Relaxed point defects in In7Ga5O18 (Cm)

Each is one defect in a periodic cell, named by the atoms that it adds and removes. Nearby atoms may have rearranged, and its site needn't be the most stable one. Unless it was free, the lattice is the bulk crystal's, which may come from another functional.

Ga in place of one O atom (Ga16In21O53, charge +4, atomic moments summing to 0.7 μB), loosely relaxed in r2SCAN:
90
Lattice="0 9.7743 0 -7.7672 4.8871 5.943 11.7951 0 5.9211" pbc="T T T"
Ga -1.401 3.24 1.211
Ga -1.401 6.53 1.212
Ga -1.498 9.773 1.238
O -0.523 1.598 1.494
O -0.525 8.173 1.494
O -0.567 4.885 1.669
In 1.564 1.704 1.901
In 1.639 4.887 1.854
In 1.561 8.07 1.905
O 3.708 1.577 2.504
O 3.774 4.886 2.529
O 3.707 8.197 2.504
O -2.734 3.214 2.565
O -2.733 6.559 2.566
O -2.783 9.775 2.608
O 1.502 9.775 3.184
O 1.546 3.259 3.385
O 1.547 6.514 3.387
In -2.373 4.886 3.786
In 3.67 3.22 4.02
In 3.671 6.554 4.019
In -2.927 8.114 4.112
In 3.623 9.774 4.128
In -2.929 11.435 4.112
O 5.728 3.136 4.439
O 5.728 6.643 4.444
O 5.746 9.777 4.406
O -0.83 7.896 4.463
O -0.833 11.657 4.466
O -0.542 4.891 4.632
Ga 6.666 1.575 4.712
In 6.747 4.889 4.743
Ga 6.666 8.205 4.712
In -0.01 9.778 4.666
Ga 0.348 3.274 4.817
Ga 0.35 6.506 4.82
O 3.231 4.887 5.254
O 9.739 3.351 5.445
Ga -4.653 4.89 5.412
O -3.338 6.284 5.437
O 9.738 6.422 5.446
O 3.314 8.123 5.421
O -3.061 9.775 5.393
O 9.755 9.774 5.415
O 3.316 11.424 5.422
O -3.343 13.266 5.436
O 7.212 1.596 6.47
O -5.795 8.125 6.487
O 7.216 8.181 6.47
O 0.766 9.775 6.519
O -5.796 11.425 6.489
O 0.888 3.287 6.56
O 0.888 6.49 6.562
O 7.317 4.888 6.682
Ga 3.636 4.885 6.974
Ga -2.641 6.502 7.225
Ga 3.83 8.12 7.192
Ga -2.648 9.772 7.187
Ga 3.829 11.422 7.193
Ga -2.643 13.044 7.224
O -1.737 4.885 7.428
O -1.756 8.118 7.393
O -1.758 11.428 7.394
O 4.725 3.377 7.534
O 4.727 6.392 7.534
O 4.723 9.771 7.472
In 6.948 3.194 7.769
In 6.95 6.582 7.769
In 0.418 8.14 7.789
In 6.855 9.775 7.806
In 0.418 11.41 7.788
In 0.366 4.888 7.852
O 2.537 8.107 8.54
O 2.537 11.44 8.54
O 2.629 4.887 8.596
O 0.38 9.775 9.222
O 0.24 6.507 9.333
O 6.78 8.112 9.341
O 6.779 11.437 9.342
O 0.239 13.042 9.332
In 4.741 4.887 9.445
O 6.854 4.887 9.459
In 2.465 9.774 9.977
In 2.252 6.59 10.143
In 2.252 12.958 10.143
O 4.556 9.776 10.448
O 4.403 6.615 10.503
O 4.402 12.936 10.506
Ga 5.418 8.144 10.651
Ga 5.419 11.407 10.652

In in place of one O atom (Ga15In22O53, charge +1), loosely relaxed in r2SCAN:
90
Lattice="0 9.7743 0 -7.7672 4.8871 5.943 11.7951 0 5.9211" pbc="T T T"
Ga -1.434 3.258 1.184
Ga -1.426 6.525 1.189
Ga -1.475 9.772 1.24
O -0.511 1.616 1.431
O -0.505 8.162 1.447
O -0.535 4.888 1.533
In 1.633 4.892 1.83
In 1.54 1.718 1.982
In 1.57 8.071 1.966
O 3.767 1.616 2.526
O -2.72 3.193 2.55
O 3.755 4.88 2.556
O -2.72 6.578 2.553
O 3.799 8.132 2.572
O -2.756 9.775 2.593
O 1.546 9.787 3.266
O 1.519 3.307 3.407
O 1.522 6.476 3.397
In -2.682 4.884 3.85
In 3.637 3.236 4.11
In 3.644 6.53 4.123
In -2.92 8.114 4.113
In 3.676 9.766 4.111
In -2.924 11.43 4.114
O 5.73 3.095 4.357
O 5.742 6.664 4.367
O -0.835 7.951 4.399
O -0.838 11.6 4.391
O -0.699 4.888 4.479
O 5.79 9.767 4.465
Ga 6.706 1.578 4.724
In 6.693 4.877 4.705
Ga 0.217 6.473 4.745
Ga 6.715 8.183 4.727
In 0.061 9.777 4.719
Ga 0.21 3.301 4.755
O 9.745 3.312 5.398
O 3.339 4.88 5.391
O 9.768 6.473 5.396
O 3.261 8.157 5.417
O -3.134 9.771 5.411
O 9.944 9.778 5.37
O 3.273 11.382 5.406
O -3.223 6.36 5.506
O -3.223 13.179 5.506
In -4.674 4.884 6.165
O 7.274 1.609 6.473
O 0.748 3.263 6.49
O 0.743 6.506 6.485
O -5.816 8.108 6.485
O 7.281 8.16 6.477
O 0.841 9.779 6.545
O -5.792 11.433 6.476
O 7.379 4.884 6.584
Ga 3.841 4.881 7.156
Ga 3.847 8.136 7.166
Ga -2.682 9.773 7.197
Ga 3.849 11.399 7.16
Ga -2.527 6.547 7.287
Ga -2.534 12.996 7.294
O 4.781 3.261 7.368
O 4.784 6.499 7.367
O -1.701 8.181 7.387
O 4.765 9.769 7.446
O -1.699 11.363 7.382
O -1.689 4.885 7.494
In 6.908 3.24 7.771
In 0.446 4.886 7.803
In 6.911 6.528 7.77
In 0.444 8.148 7.78
In 6.893 9.772 7.788
In 0.444 11.401 7.793
O 2.553 4.888 8.521
O 2.52 8.145 8.478
O 2.531 11.41 8.483
O 6.93 4.879 9.241
O 0.38 9.772 9.227
O 0.249 6.505 9.312
O 6.818 8.142 9.344
O 6.817 11.405 9.338
O 0.262 13.042 9.317
In 2.286 6.573 10.029
In 2.451 9.775 9.985
In 2.311 12.985 10.027
O 4.36 6.811 10.179
O 4.395 12.798 10.212
In 5.104 4.929 10.392
O 4.552 9.787 10.416
Ga 5.451 8.197 10.637
Ga 5.454 11.374 10.634

In in place of one O atom (Ga15In22O53, charge +3), loosely relaxed in r2SCAN:
90
Lattice="0 9.7743 0 -7.7672 4.8871 5.943 11.7951 0 5.9211" pbc="T T T"
Ga -1.397 3.256 1.244
Ga -1.4 6.514 1.245
Ga -1.496 9.773 1.252
O -0.537 1.601 1.51
O -0.541 8.169 1.509
O -0.525 4.886 1.611
In 1.642 4.888 1.837
In 1.571 1.658 1.877
In 1.567 8.117 1.88
O 3.746 1.588 2.517
O 3.777 4.887 2.52
O 3.744 8.186 2.519
O -2.728 3.234 2.587
O -2.73 6.538 2.588
O -2.79 9.774 2.615
O 1.542 9.776 3.257
O 1.539 3.242 3.363
O 1.539 6.532 3.364
In -2.535 4.887 3.927
In 3.661 3.212 4.002
In 3.661 6.562 4.003
In -2.922 8.108 4.128
In 3.631 9.774 4.131
In -2.923 11.44 4.129
O 5.72 3.135 4.441
O 5.72 6.644 4.444
O 5.758 9.776 4.407
O -0.823 7.917 4.478
O -0.824 11.633 4.479
O -0.579 4.887 4.557
Ga 6.667 1.58 4.713
In 6.733 4.889 4.725
Ga 6.667 8.199 4.714
In 0.029 9.775 4.692
Ga 0.322 3.283 4.786
Ga 0.32 6.49 4.785
O 3.203 4.886 5.22
O -3.304 6.348 5.443
O 3.325 8.119 5.426
O -3.07 9.774 5.403
O 9.759 9.775 5.421
O 3.327 11.429 5.426
O -3.308 13.202 5.443
O 9.757 3.343 5.461
O 9.754 6.43 5.461
In -5.003 4.889 5.667
O 7.205 1.601 6.473
O 0.869 3.294 6.538
O 0.867 6.48 6.537
O -5.804 8.126 6.476
O 7.209 8.175 6.473
O 0.809 9.775 6.542
O -5.804 11.426 6.477
O 7.336 4.888 6.645
Ga 3.607 4.882 6.936
Ga -2.624 6.517 7.211
Ga 3.837 8.117 7.191
Ga -2.635 9.773 7.188
Ga 3.836 11.423 7.193
Ga -2.626 13.031 7.213
O -1.731 4.886 7.421
O -1.728 8.133 7.418
O -1.73 11.415 7.418
O 4.716 3.388 7.503
O 4.717 6.378 7.5
O 4.726 9.771 7.465
In 6.971 3.213 7.773
In 0.364 4.888 7.849
In 6.972 6.563 7.773
In 0.437 8.135 7.786
In 6.857 9.776 7.813
In 0.436 11.414 7.787
O 2.545 8.102 8.543
O 2.545 11.445 8.545
O 2.614 4.886 8.572
O 0.394 9.774 9.23
O 0.249 6.509 9.337
O 6.776 8.113 9.33
O 6.776 11.437 9.332
O 0.248 13.042 9.337
In 4.739 4.887 9.36
O 6.85 4.885 9.389
In 2.463 9.774 9.997
In 2.266 6.59 10.152
In 2.265 12.958 10.153
O 4.557 9.776 10.418
O 4.417 6.602 10.466
O 4.416 12.95 10.471
Ga 5.419 8.146 10.642
Ga 5.419 11.407 10.643

In in place of one O atom (Ga15In22O53, charge +5), loosely relaxed in r2SCAN:
90
Lattice="0 9.7743 0 -7.7672 4.8871 5.943 11.7951 0 5.9211" pbc="T T T"
Ga -1.339 3.262 1.26
Ga -1.343 6.508 1.26
Ga -1.469 9.774 1.27
O -0.507 1.593 1.518
O -0.511 8.177 1.516
O -0.488 4.886 1.661
In 1.674 4.886 1.884
In 1.518 1.754 2.021
In 1.514 8.016 2.024
O 3.666 1.564 2.499
O 3.802 4.885 2.538
O 3.665 8.209 2.499
O -2.691 3.225 2.568
O -2.692 6.548 2.571
O -2.771 9.775 2.599
O 1.486 9.773 3.217
O 1.53 3.297 3.447
O 1.531 6.474 3.449
In -2.532 4.886 3.894
In 3.67 3.212 4.013
In 3.67 6.561 4.012
In -2.917 8.111 4.094
In 3.615 9.774 4.134
In -2.917 11.437 4.095
O 5.72 3.127 4.41
O 5.719 6.652 4.418
O 5.742 9.776 4.364
O -0.826 7.898 4.49
O -0.828 11.652 4.495
O -0.633 4.889 4.649
Ga 6.649 1.571 4.702
In 6.721 4.889 4.658
Ga 6.649 8.209 4.703
In -0.012 9.775 4.72
Ga -6.247 8.127 4.779
Ga -6.244 11.424 4.781
Ga 0.305 3.304 4.854
Ga 0.306 6.472 4.857
O 3.168 4.887 5.191
In -5.152 4.889 5.326
O 9.967 3.313 5.432
O -3.481 6.302 5.431
O 9.958 6.46 5.433
O 3.307 8.122 5.418
O -3.072 9.774 5.38
O 9.854 9.774 5.417
O 3.309 11.425 5.419
O -3.483 13.245 5.43
O 7.236 1.577 6.442
O 7.24 8.199 6.442
O 7.446 4.888 6.53
O 0.903 3.319 6.59
O 0.902 6.456 6.592
O -5.753 8.118 6.555
O 0.811 9.774 6.554
O -5.752 11.43 6.557
Ga 3.472 4.891 6.909
Ga -2.715 6.511 7.179
Ga 3.848 8.118 7.176
Ga -2.643 9.771 7.171
Ga 3.848 11.434 7.178
Ga -2.718 13.034 7.177
O -1.814 4.884 7.386
O -1.76 8.101 7.377
O 4.722 9.775 7.45
O -1.762 11.442 7.379
O 4.691 3.41 7.468
O 4.691 6.366 7.468
In 7.03 3.221 7.68
In 7.029 6.555 7.679
In 0.434 8.13 7.804
In 6.851 9.775 7.817
In 0.433 11.418 7.802
In 0.248 4.886 7.869
O 2.62 4.888 8.622
O 2.61 8.061 8.585
O 2.609 11.489 8.587
In 4.746 4.885 9.169
O 6.904 4.886 9.156
O 0.459 9.774 9.231
O 0.249 6.504 9.346
O 6.805 8.102 9.295
O 6.806 11.447 9.296
O 0.246 13.043 9.345
In 2.568 9.774 9.981
In 2.26 6.562 10.143
In 2.255 12.987 10.145
O 4.683 9.777 10.45
O 4.918 6.331 10.705
O 4.922 13.222 10.713

In in place of one O atom (Ga15In22O53, charge -1), loosely relaxed in r2SCAN:
90
Lattice="0 9.7743 0 -7.7672 4.8871 5.943 11.7951 0 5.9211" pbc="T T T"
Ga -1.425 3.184 1.172
Ga -1.473 9.762 1.319
O -0.439 1.581 1.444
O -0.603 8.093 1.447
O -0.613 4.862 1.545
In 1.559 8.103 1.811
In 1.759 1.708 1.86
In 1.583 4.903 1.866
O -2.718 3.148 2.536
O -2.765 6.596 2.525
O 3.755 8.161 2.506
O 3.898 1.724 2.64
O 3.747 4.906 2.567
O -2.777 9.807 2.609
O 1.632 9.808 3.177
O 1.567 3.269 3.371
O 1.527 6.536 3.351
In -2.537 4.884 3.757
In 3.686 3.277 4.146
In 3.632 6.555 4.073
In -2.856 8.156 4.095
In 3.717 9.799 4.053
In -2.916 11.451 4.163
O -0.743 8.038 4.324
O 5.783 3.154 4.429
O 5.729 6.668 4.381
O -0.808 11.613 4.403
O -0.581 4.892 4.455
O 5.809 9.798 4.521
Ga 0.291 3.288 4.735
Ga 0.242 6.534 4.725
In 0.192 9.828 4.665
Ga 6.738 1.618 4.772
In 6.743 4.928 4.83
Ga 6.698 8.19 4.769
O 9.69 6.434 5.34
O 9.779 3.245 5.37
O 3.288 4.925 5.396
O -2.884 6.453 5.366
O 3.254 8.194 5.366
O 10.105 9.731 5.365
O -3.139 9.786 5.42
O 3.23 11.384 5.388
O -3.181 13.209 5.455
In -4.614 5.104 5.8
O -5.815 11.359 6.433
O 7.27 1.652 6.533
O 0.759 3.257 6.496
O 0.73 6.532 6.484
O 7.245 8.114 6.524
O -5.817 8.2 6.462
O 0.808 9.772 6.56
O 7.325 4.886 6.753
Ga 10.275 6.487 7.063
Ga 3.832 8.159 7.113
Ga 3.813 11.405 7.132
Ga 3.828 4.893 7.16
Ga -2.554 6.55 7.237
Ga -2.698 9.784 7.204
Ga -2.588 13.042 7.242
O 4.755 3.265 7.303
O 4.749 6.522 7.356
O -1.721 8.199 7.411
O 4.739 9.784 7.44
O -1.749 11.399 7.383
O -1.704 4.893 7.526
In 0.412 4.895 7.781
In 0.391 8.148 7.802
In 6.875 9.77 7.782
In 0.362 11.395 7.784
In 6.826 3.25 7.944
In 6.823 6.512 7.961
O 2.516 8.127 8.447
O 2.466 11.365 8.425
O 2.505 4.866 8.491
O 0.272 6.496 9.34
O 0.346 9.767 9.255
O 0.22 13.047 9.321
O 6.812 8.171 9.374
O 6.811 11.359 9.364
O 7.007 4.882 9.499
In 2.267 12.922 9.935
In 2.361 6.547 9.951
In 2.427 9.74 9.95
O 4.367 12.687 10.035
O 4.466 6.595 10.231
O 4.502 9.7 10.389
Ga 5.417 8.112 10.634
Ga 5.407 11.295 10.61
In 4.626 4.67 11.134

In in place of one O atom (Ga15In22O53, charge +4, atomic moments summing to 0.8 μB), loosely relaxed in r2SCAN:
90
Lattice="0 9.7743 0 -7.7672 4.8871 5.943 11.7951 0 5.9211" pbc="T T T"
Ga -1.387 3.261 1.253
Ga -1.391 6.512 1.252
Ga -1.501 9.775 1.258
O -0.536 1.599 1.514
O -0.54 8.174 1.514
O -0.517 4.887 1.638
In 1.652 4.887 1.842
In 1.531 1.71 1.954
In 1.526 8.063 1.957
O 3.701 1.575 2.499
O 3.779 4.886 2.517
O 3.7 8.198 2.499
O -2.725 3.231 2.585
O -2.727 6.542 2.586
O -2.793 9.774 2.613
O 1.509 9.774 3.233
O 1.532 3.273 3.398
O 1.533 6.5 3.4
In -2.525 4.886 3.909
In 3.667 3.212 4.002
In 3.668 6.561 4.002
In -2.928 8.111 4.117
In 3.631 9.774 4.128
In -2.928 11.436 4.117
O 5.722 3.129 4.424
O 5.722 6.651 4.43
O 5.758 9.776 4.386
O -0.827 7.907 4.479
O -0.828 11.643 4.483
O -0.602 4.888 4.603
Ga 6.672 1.576 4.707
In 6.724 4.889 4.709
Ga 6.673 8.205 4.708
In 0.005 9.775 4.712
Ga 0.314 3.292 4.821
Ga 0.314 6.483 4.822
O 3.186 4.886 5.198
O -3.375 6.33 5.441
O 3.315 8.121 5.415
O -3.072 9.774 5.398
O 9.771 9.775 5.424
O 3.317 11.426 5.416
O -3.378 13.217 5.441
O 9.812 3.335 5.456
In -5.044 4.886 5.536
O 9.808 6.439 5.456
O 7.212 1.591 6.464
O -5.804 8.106 6.496
O 7.217 8.186 6.464
O -5.804 11.444 6.497
O 0.882 3.302 6.562
O 7.357 4.889 6.621
O 0.881 6.473 6.563
O 0.809 9.774 6.552
Ga 3.552 4.883 6.914
Ga -2.656 6.513 7.203
Ga 3.836 8.118 7.181
Ga -2.634 9.772 7.184
Ga 3.835 11.424 7.183
Ga -2.657 13.033 7.202
O -1.759 4.886 7.411
O -1.74 8.119 7.402
O -1.742 11.426 7.404
O 4.705 3.396 7.479
O 4.706 6.372 7.475
O 4.722 9.771 7.455
In 6.982 3.208 7.742
In 6.982 6.568 7.742
In 0.438 8.13 7.802
In 6.85 9.775 7.813
In 0.438 11.419 7.802
In 0.331 4.888 7.869
O 2.613 4.887 8.579
O 2.573 8.088 8.562
O 2.573 11.461 8.564
O 0.409 9.774 9.232
In 4.736 4.887 9.261
O 6.856 4.885 9.33
O 0.265 6.509 9.347
O 6.776 8.106 9.322
O 6.776 11.443 9.323
O 0.264 13.04 9.346
In 2.484 9.774 9.994
In 2.295 6.578 10.159
In 2.295 12.971 10.161
O 4.585 9.777 10.433
O 4.526 6.516 10.535
O 4.528 13.038 10.541
Ga 5.437 8.137 10.651
Ga 5.438 11.416 10.652
